Relaxed structures from a DFT study of V on Al's site at the top of the slip by 1/6[11-2] on (111) in Al (Fm-3m)

They can include metastable forms and reference structures, such as a clean host or a free molecule. Learned potentials proposed many of the starting structures, and made any amorphous part.

A guest at one site (Al119V, net moment 1.7 μB), relaxed in r2SCAN with the slip held:
120
Lattice="8.4746 -4.8928 0 0 9.7857 0 -0.5367 1.3211 23.1766" pbc="T T T"
Al 5.623 -1.619 1.104
Al 8.442 -1.612 1.095
Al 1.437 0.83 1.144
Al 4.212 0.83 1.144
Al 7.039 0.833 1.104
Al 2.825 3.233 1.144
Al 5.683 3.281 1.096
Al 1.41 5.678 1.104
Al 4.24 5.678 1.104
Al 7.086 5.726 1.105
Al 2.825 8.117 1.095
Al 0.027 8.166 1.106
Al 4.214 -0.776 3.405
Al 7.062 -0.816 3.404
Al 0.046 1.631 3.405
V 2.825 1.631 3.407
Al 5.605 1.63 3.405
Al 1.436 4.038 3.405
Al 4.215 4.038 3.405
Al 7.063 4.078 3.405
Al 0 6.523 3.405
Al 2.824 6.523 3.405
Al 5.649 6.524 3.405
Al 1.435 9.01 3.406
Al 7.085 -2.464 5.708
Al 2.824 0.028 5.669
Al 5.682 -0.02 5.718
Al 1.437 2.431 5.669
Al 4.213 2.432 5.671
Al 7.039 2.429 5.709
Al 0.027 4.881 5.707
Al 2.824 4.931 5.717
Al 5.623 4.882 5.708
Al 1.409 7.37 5.708
Al 4.24 7.37 5.708
Al -0.032 9.767 5.718
Al 5.659 -1.634 8.021
Al 1.408 0.813 7.992
Al 4.24 0.813 7.993
Al 7.07 0.81 8.021
Al 0.011 3.256 8.016
Al 2.825 3.265 7.995
Al 5.639 3.256 8.017
Al 1.415 5.72 8.02
Al 4.236 5.718 8.021
Al 7.054 5.701 8.021
Al -0.01 8.152 8.022
Al 2.826 8.167 8.018
Al 4.238 -0.812 10.333
Al 7.065 -0.817 10.334
Al 0.004 1.629 10.332
Al 2.825 1.631 10.317
Al 5.646 1.629 10.335
Al 1.416 4.078 10.333
Al 4.232 4.076 10.336
Al 7.059 4.075 10.334
Al 0 6.526 10.34
Al 2.825 6.527 10.334
Al 5.651 6.521 10.34
Al 1.413 8.973 10.334
Al 5.112 -1.938 12.722
Al 7.936 -1.942 12.725
Al 0.875 0.505 12.727
Al 3.699 0.508 12.722
Al 6.528 0.507 12.725
Al 2.289 2.949 12.72
Al 5.113 2.952 12.725
Al 7.938 2.953 12.723
Al 0.878 5.397 12.725
Al 3.703 5.4 12.725
Al 6.526 5.397 12.725
Al 2.286 7.844 12.724
Al 7.937 -3.572 15.045
Al 3.7 -1.125 15.041
Al 6.525 -1.126 15.042
Al 2.289 1.322 15.046
Al 5.114 1.321 15.043
Al 7.938 1.321 15.043
Al 0.877 3.767 15.041
Al 3.701 3.768 15.041
Al 6.526 3.768 15.042
Al 2.288 6.214 15.045
Al 5.112 6.213 15.043
Al 0.875 8.66 15.043
Al 7.938 -0.31 17.349
Al 5.113 4.584 17.349
Al 6.525 -2.757 17.353
Al 2.288 -0.311 17.351
Al 5.113 -0.31 17.351
Al 0.876 2.137 17.354
Al 3.699 2.138 17.355
Al 6.527 2.137 17.352
Al 2.288 4.581 17.354
Al 7.937 4.584 17.352
Al 0.877 7.029 17.353
Al 3.701 7.029 17.353
Al 5.112 -1.942 19.659
Al 7.941 -1.94 19.666
Al 0.879 0.506 19.665
Al 3.698 0.507 19.665
Al 6.522 0.507 19.665
Al 2.288 2.952 19.68
Al 5.11 2.955 19.667
Al 7.938 2.953 19.66
Al 0.876 5.395 19.665
Al 3.701 5.395 19.665
Al 6.528 5.4 19.665
Al 2.288 7.842 19.665
Al 7.947 -3.566 21.971
Al 3.699 -1.137 21.968
Al 6.518 -1.119 21.969
Al 2.288 1.319 21.994
Al 5.103 1.327 21.971
Al 7.928 1.325 21.968
Al 0.874 3.77 21.995
Al 3.703 3.769 21.995
Al 6.533 3.774 21.969
Al 2.288 6.202 21.97
Al 5.123 6.217 21.968
Al 0.878 8.65 21.968

A guest at one site (Al119V, net moment 1.7 μB), relaxed in r2SCAN with the slip held:
120
Lattice="8.4746 -4.8928 0 0 9.7857 0 -0.5367 1.3211 23.1766" pbc="T T T"
Al 5.65 -1.631 1.101
Al 1.414 0.816 1.103
Al 4.236 0.817 1.104
Al 7.063 0.815 1.101
Al 0 3.262 1.098
Al 2.825 3.26 1.102
Al 5.65 3.263 1.098
Al 1.413 5.708 1.103
Al 4.236 5.708 1.102
Al 7.061 5.708 1.103
Al -0.001 8.155 1.102
Al 2.824 8.154 1.1
Al 4.234 -0.815 3.413
Al 7.059 -0.814 3.412
Al 0.003 1.633 3.413
Al 2.825 1.631 3.429
Al 5.647 1.634 3.414
Al 1.412 4.074 3.412
Al 4.238 4.075 3.413
Al 7.065 4.079 3.412
Al 0 6.524 3.405
Al 2.825 6.521 3.413
Al 5.649 6.523 3.405
Al 1.416 8.971 3.412
Al 7.056 -2.443 5.716
Al 2.825 0.001 5.748
Al 5.64 0.007 5.724
Al 1.414 2.447 5.749
Al 7.068 2.452 5.72
Al -0.008 4.896 5.717
Al 2.825 4.881 5.723
Al 5.657 4.894 5.719
Al 1.413 7.331 5.716
Al 4.236 7.33 5.718
Al 0.009 9.791 5.721
Al 4.239 2.448 5.751
Al 5.626 -1.619 8.031
Al 7.039 0.836 8.032
Al -0.034 3.285 8.013
Al 5.681 3.28 8.027
Al 1.412 5.681 8.03
Al 4.243 5.676 8.032
Al 7.086 5.725 8.027
Al 2.827 8.113 8.013
Al 0.026 8.167 8.029
Al 1.435 0.829 8.077
Al 4.208 0.832 8.083
Al 2.825 3.229 8.083
Al 4.213 -0.791 10.332
Al 7.066 -0.813 10.336
Al 5.608 1.632 10.346
Al 0.036 1.652 10.331
Al 1.422 4.045 10.332
Al 4.218 4.04 10.347
Al 7.062 4.077 10.334
Al -0.002 6.534 10.337
Al 2.829 6.526 10.337
Al 5.658 6.518 10.338
Al 1.449 8.99 10.331
V 2.814 1.625 10.383
Al 5.102 -1.944 12.706
Al 7.906 -1.94 12.731
Al 0.914 0.526 12.684
Al 3.708 0.499 12.692
Al 6.53 0.508 12.726
Al 5.104 2.946 12.714
Al 2.287 2.961 12.692
Al 7.943 2.967 12.71
Al 0.868 5.392 12.705
Al 3.706 5.402 12.727
Al 6.541 5.395 12.71
Al 2.273 7.818 12.733
Al 7.94 -3.573 15.031
Al 3.697 -1.125 15.028
Al 6.524 -1.126 15.036
Al 2.287 1.32 15.024
Al 5.109 1.32 15.019
Al 7.939 1.325 15.03
Al 0.875 3.765 15.027
Al 3.698 3.765 15.02
Al 6.534 3.771 15.031
Al 2.287 6.214 15.037
Al 5.116 6.213 15.03
Al 0.876 8.663 15.033
Al 6.526 -2.756 17.343
Al 2.287 -0.312 17.338
Al 5.111 -0.309 17.345
Al 7.938 -0.305 17.341
Al 0.874 2.136 17.338
Al 3.7 2.136 17.332
Al 6.526 2.138 17.343
Al 2.289 4.582 17.345
Al 5.114 4.583 17.344
Al 7.937 4.582 17.346
Al 0.877 7.03 17.344
Al 3.703 7.026 17.341
Al 5.112 -1.939 19.655
Al 7.937 -1.941 19.657
Al 0.875 0.506 19.658
Al 3.699 0.507 19.655
Al 6.527 0.507 19.657
Al 2.289 2.95 19.654
Al 5.111 2.95 19.657
Al 7.938 2.952 19.654
Al 0.878 5.398 19.658
Al 3.702 5.399 19.657
Al 6.524 5.398 19.656
Al 2.288 7.844 19.655
Al 7.937 -3.571 21.968
Al 3.701 -1.126 21.965
Al 6.525 -1.126 21.966
Al 2.289 1.322 21.968
Al 5.114 1.322 21.967
Al 7.937 1.321 21.967
Al 0.877 3.768 21.964
Al 3.7 3.768 21.964
Al 6.526 3.767 21.963
Al 2.288 6.214 21.968
Al 5.112 6.213 21.967
Al 0.875 8.659 21.966

A guest at one site (Al119V, net moment 1.7 μB), relaxed in r2SCAN with the slip held:
120
Lattice="8.4746 -4.8928 0 0 9.7857 0 -0.5367 1.3211 23.1766" pbc="T T T"
Al 5.647 -1.629 1.105
Al 1.412 0.816 1.122
Al 4.235 0.819 1.108
Al 7.062 0.816 1.099
Al 0 3.258 1.105
Al 2.825 3.259 1.105
Al 5.653 3.264 1.105
Al 1.412 5.705 1.106
Al 4.236 5.708 1.099
Al 7.066 5.709 1.106
Al 0.004 8.156 1.105
Al 2.822 8.155 1.106
Al 4.228 -0.81 3.413
Al 7.054 -0.813 3.409
Al -0.001 1.632 3.437
Al 2.827 1.632 3.437
Al 5.657 1.637 3.409
Al 1.412 4.066 3.411
Al 4.246 4.08 3.407
Al 7.072 4.083 3.412
Al 0.001 6.515 3.409
Al 2.823 6.514 3.41
Al 5.643 6.529 3.409
Al 1.412 8.97 3.436
Al 7.031 -2.429 5.714
Al 5.626 0.017 5.722
Al 4.271 2.466 5.713
Al 7.088 2.46 5.725
Al -0.004 4.864 5.723
Al 2.826 4.863 5.722
Al 5.674 4.909 5.724
Al 1.411 7.304 5.714
Al 4.211 7.35 5.723
Al 2.8 0.015 5.764
Al 1.413 2.417 5.764
Al 0.027 9.801 5.767
Al 5.649 -1.634 8.018
V 1.422 0.821 8.048
Al 4.197 0.817 8.021
Al 7.06 0.818 8.024
Al 0.019 3.222 8.023
Al 2.806 3.226 8.021
Al 5.65 3.262 8.024
Al 1.409 5.71 8.018
Al 4.238 5.705 8.024
Al 7.105 5.705 8.029
Al 0.018 8.193 8.029
Al 2.8 8.191 8.022
Al 4.277 -0.839 10.336
Al 7.088 -0.82 10.322
Al 0.019 1.618 10.305
Al 2.812 1.623 10.296
Al 5.623 1.614 10.333
Al 1.413 4.124 10.336
Al 4.211 4.064 10.333
Al 2.834 6.549 10.322
Al 5.674 6.504 10.332
Al -0.004 6.557 10.332
Al 1.411 8.992 10.305
Al 7.016 4.05 10.354
Al 5.122 -1.948 12.718
Al 7.943 -1.947 12.706
Al 0.867 0.5 12.707
Al 3.698 0.507 12.688
Al 6.524 0.502 12.712
Al 2.289 2.95 12.689
Al 7.936 2.948 12.735
Al 5.124 2.957 12.723
Al 0.875 5.411 12.719
Al 3.696 5.4 12.712
Al 6.522 5.399 12.733
Al 2.285 7.852 12.708
Al 7.937 -3.572 15.034
Al 3.699 -1.123 15.031
Al 6.527 -1.122 15.033
Al 2.289 1.321 15.018
Al 5.113 1.321 15.035
Al 7.938 1.319 15.04
Al 0.878 3.766 15.031
Al 3.7 3.768 15.036
Al 6.523 3.766 15.046
Al 2.291 6.213 15.033
Al 5.111 6.215 15.04
Al 0.876 8.659 15.034
Al 6.525 -2.757 17.348
Al 2.288 -0.307 17.344
Al 5.114 -0.309 17.346
Al 7.942 -0.311 17.348
Al 0.878 2.135 17.342
Al 3.698 2.135 17.344
Al 6.525 2.135 17.346
Al 2.289 4.584 17.346
Al 5.111 4.583 17.348
Al 0.875 7.028 17.346
Al 3.7 7.033 17.345
Al 7.938 4.583 17.351
Al 5.113 -1.942 19.659
Al 7.939 -1.941 19.657
Al 0.876 0.506 19.661
Al 3.701 0.507 19.66
Al 6.525 0.506 19.66
Al 2.289 2.953 19.657
Al 5.113 2.952 19.657
Al 7.937 2.951 19.659
Al 0.876 5.398 19.661
Al 3.7 5.398 19.66
Al 6.524 5.398 19.662
Al 2.289 7.845 19.658
Al 7.939 -3.571 21.97
Al 3.701 -1.125 21.968
Al 6.525 -1.125 21.966
Al 2.287 1.322 21.971
Al 5.114 1.321 21.969
Al 7.939 1.321 21.97
Al 0.876 3.765 21.969
Al 3.701 3.768 21.966
Al 6.525 3.768 21.969
Al 2.288 6.214 21.97
Al 5.112 6.214 21.971
Al 0.876 8.659 21.967

A guest at one site (Al119V, net moment 1.8 μB), relaxed in r2SCAN with the slip held:
120
Lattice="8.4746 -4.8928 0 0 9.7857 0 -0.5367 1.3211 23.1766" pbc="T T T"
Al 5.642 -1.624 1.101
Al 1.412 0.813 1.126
Al 4.227 0.822 1.105
Al 7.052 0.819 1.1
Al -0.002 3.265 1.126
Al 2.828 3.264 1.127
Al 5.658 3.269 1.101
Al 1.413 5.696 1.103
Al 4.247 5.711 1.1
Al 7.072 5.715 1.104
Al 0.002 8.144 1.1
Al 2.822 8.143 1.101
Al 4.21 -0.804 3.413
Al 7.03 -0.796 3.403
Al 0.024 1.645 3.447
Al 2.801 1.646 3.448
Al 5.626 1.649 3.412
Al 1.413 4.05 3.448
Al 4.271 4.097 3.403
Al 7.089 4.089 3.413
Al -0.003 6.494 3.412
Al 2.827 6.493 3.412
Al 5.673 6.541 3.412
Al 1.412 8.932 3.403
Al 7.108 -2.448 5.716
Al 2.802 0.04 5.715
Al 5.65 -0.001 5.716
V 1.413 2.447 5.7
Al 4.193 2.447 5.714
Al 7.062 2.446 5.717
Al 0.024 4.853 5.715
Al 2.803 4.853 5.713
Al 5.648 4.892 5.717
Al 1.412 7.341 5.716
Al 4.237 7.339 5.717
Al 0.022 9.827 5.716
Al 5.674 -1.653 8.017
Al 1.41 0.847 7.974
Al 4.271 0.796 8.026
Al 7.091 0.804 8.017
Al 0.027 3.244 7.974
Al 2.798 3.246 7.975
Al 5.626 3.245 8.02
Al 1.413 5.748 8.026
Al 4.211 5.697 8.019
Al 7.029 5.689 8.026
Al -0.006 8.189 8.018
Al 2.829 8.185 8.017
Al 4.246 -0.821 10.337
Al 7.075 -0.822 10.331
Al -0.003 1.629 10.303
Al 2.828 1.629 10.304
Al 5.657 1.628 10.339
Al 1.414 4.08 10.306
Al 4.221 4.068 10.343
Al 7.053 4.073 10.343
Al 0 6.535 10.337
Al 2.826 6.532 10.34
Al 5.642 6.519 10.341
Al 1.414 8.984 10.332
Al 5.114 -1.939 12.728
Al 7.938 -1.947 12.711
Al 0.87 0.507 12.711
Al 3.698 0.509 12.719
Al 6.528 0.506 12.721
Al 2.289 2.952 12.699
Al 5.116 2.953 12.73
Al 7.941 2.952 12.728
Al 0.878 5.396 12.719
Al 3.702 5.401 12.731
Al 6.521 5.396 12.728
Al 2.288 7.845 12.721
Al 7.938 -3.572 15.042
Al 3.7 -1.122 15.039
Al 6.526 -1.126 15.04
Al 2.286 1.324 15.036
Al 5.114 1.321 15.042
Al 7.941 1.32 15.042
Al 0.877 3.765 15.034
Al 3.697 3.766 15.041
Al 6.526 3.767 15.042
Al 2.288 6.215 15.042
Al 5.112 6.214 15.045
Al 0.876 8.661 15.04
Al 2.289 -0.31 17.348
Al 7.94 -0.31 17.348
Al 2.288 4.584 17.348
Al 5.112 4.583 17.349
Al 6.525 -2.756 17.353
Al 5.113 -0.311 17.35
Al 0.877 2.138 17.352
Al 3.701 2.137 17.351
Al 6.525 2.136 17.351
Al 7.937 4.583 17.35
Al 0.875 7.03 17.353
Al 3.7 7.029 17.352
Al 5.112 -1.941 19.663
Al 7.939 -1.94 19.664
Al 0.875 0.505 19.66
Al 3.701 0.505 19.66
Al 6.525 0.505 19.659
Al 2.287 2.953 19.664
Al 5.114 2.952 19.661
Al 7.939 2.952 19.663
Al 0.876 5.396 19.663
Al 3.701 5.399 19.659
Al 6.525 5.399 19.662
Al 2.288 7.845 19.662
Al 7.941 -3.571 21.972
Al 3.7 -1.125 21.966
Al 6.529 -1.125 21.973
Al 2.285 1.322 21.972
Al 5.109 1.323 21.972
Al 7.938 1.317 21.972
Al 0.876 3.767 21.987
Al 3.698 3.771 21.974
Al 6.526 3.768 21.966
Al 2.289 6.211 21.972
Al 5.117 6.216 21.972
Al 0.875 8.657 21.972

A guest at one site (Al119V, net moment 1.8 μB), relaxed in r2SCAN with the slip held:
120
Lattice="8.4746 -4.8928 0 0 9.7857 0 -0.5367 1.3211 23.1766" pbc="T T T"
Al 5.65 -1.63 1.099
V 1.41 0.814 1.098
Al 4.192 0.816 1.099
Al 7.063 0.815 1.098
Al 0.023 3.223 1.098
Al 2.803 3.222 1.098
Al 5.65 3.262 1.099
Al 1.413 5.708 1.099
Al 4.237 5.709 1.099
Al 7.107 5.709 1.098
Al 0.022 8.193 1.099
Al 2.803 8.194 1.099
Al 4.269 -0.835 3.409
Al 7.089 -0.827 3.399
Al 0.024 1.617 3.359
Al 2.8 1.616 3.359
Al 5.626 1.613 3.4
Al 1.413 4.115 3.408
Al 4.21 4.066 3.399
Al 7.03 4.058 3.408
Al 5.673 6.507 3.4
Al -0.002 6.554 3.4
Al 2.828 6.554 3.4
Al 1.413 8.997 3.36
Al 7.073 -2.452 5.709
Al 2.827 -0.003 5.686
Al 5.658 -0.006 5.713
Al 1.412 2.449 5.687
Al 4.227 2.44 5.71
Al 7.053 2.443 5.714
Al 0.002 4.904 5.713
Al 2.823 4.903 5.713
Al 5.642 4.887 5.712
Al 4.246 7.336 5.713
Al 1.413 7.351 5.711
Al -0.003 9.783 5.686
Al 5.653 -1.633 8.018
Al 1.412 0.815 8.002
Al 4.234 0.815 8.016
Al 7.063 0.816 8.023
Al 0.002 3.261 8.017
Al 2.822 3.26 8.017
Al 5.646 3.26 8.018
Al 1.413 5.712 8.018
Al 4.237 5.708 8.023
Al 7.065 5.707 8.016
Al 0.001 8.157 8.018
Al 2.824 8.158 8.017
Al 4.236 -0.815 10.339
Al 7.062 -0.816 10.339
Al 0.002 1.63 10.336
Al 2.824 1.63 10.335
Al 5.65 1.631 10.335
Al 1.412 4.077 10.338
Al 4.237 4.076 10.337
Al 7.063 4.077 10.342
Al 0.001 6.524 10.337
Al 2.823 6.524 10.336
Al 5.65 6.524 10.338
Al 1.413 8.972 10.337
Al 5.113 -1.942 12.725
Al 7.939 -1.941 12.725
Al 0.876 0.506 12.729
Al 3.702 0.506 12.726
Al 6.526 0.506 12.725
Al 2.288 2.952 12.724
Al 5.114 2.952 12.723
Al 7.937 2.952 12.726
Al 0.875 5.398 12.727
Al 3.7 5.398 12.725
Al 6.524 5.399 12.728
Al 2.288 7.845 12.724
Al 7.939 -3.571 15.048
Al 3.7 -1.125 15.043
Al 6.525 -1.126 15.042
Al 2.287 1.322 15.047
Al 5.114 1.322 15.044
Al 7.939 1.32 15.045
Al 0.876 3.766 15.046
Al 3.701 3.768 15.041
Al 6.526 3.768 15.045
Al 2.288 6.214 15.045
Al 5.112 6.214 15.045
Al 0.875 8.659 15.044
Al 3.7 7.029 17.35
Al 6.529 -2.755 17.356
Al 2.286 -0.309 17.356
Al 5.109 -0.308 17.356
Al 7.938 -0.313 17.355
Al 0.876 2.136 17.371
Al 3.698 2.139 17.357
Al 6.526 2.137 17.351
Al 2.288 4.58 17.355
Al 5.117 4.585 17.356
Al 7.942 4.584 17.356
Al 0.876 7.026 17.356
Al 5.105 -1.934 19.661
Al 7.936 -1.938 19.689
Al 0.876 0.503 19.688
Al 3.691 0.512 19.665
Al 6.516 0.509 19.661
Al 7.94 2.941 19.661
Al 2.29 2.954 19.689
Al 5.121 2.958 19.662
Al 0.876 5.387 19.664
Al 3.71 5.401 19.661
Al 6.535 5.404 19.664
Al 2.286 7.833 19.661
Al 7.961 -3.557 22.01
Al 3.674 -1.113 21.972
Al 6.493 -1.106 21.963
Al 2.264 1.335 22.012
Al 5.09 1.338 21.973
Al 7.936 1.291 21.972
Al 0.876 3.74 22.011
Al 3.733 3.787 21.964
Al 6.552 3.779 21.973
Al 2.29 6.184 21.972
Al 5.136 6.231 21.972
Al 0.876 8.623 21.963
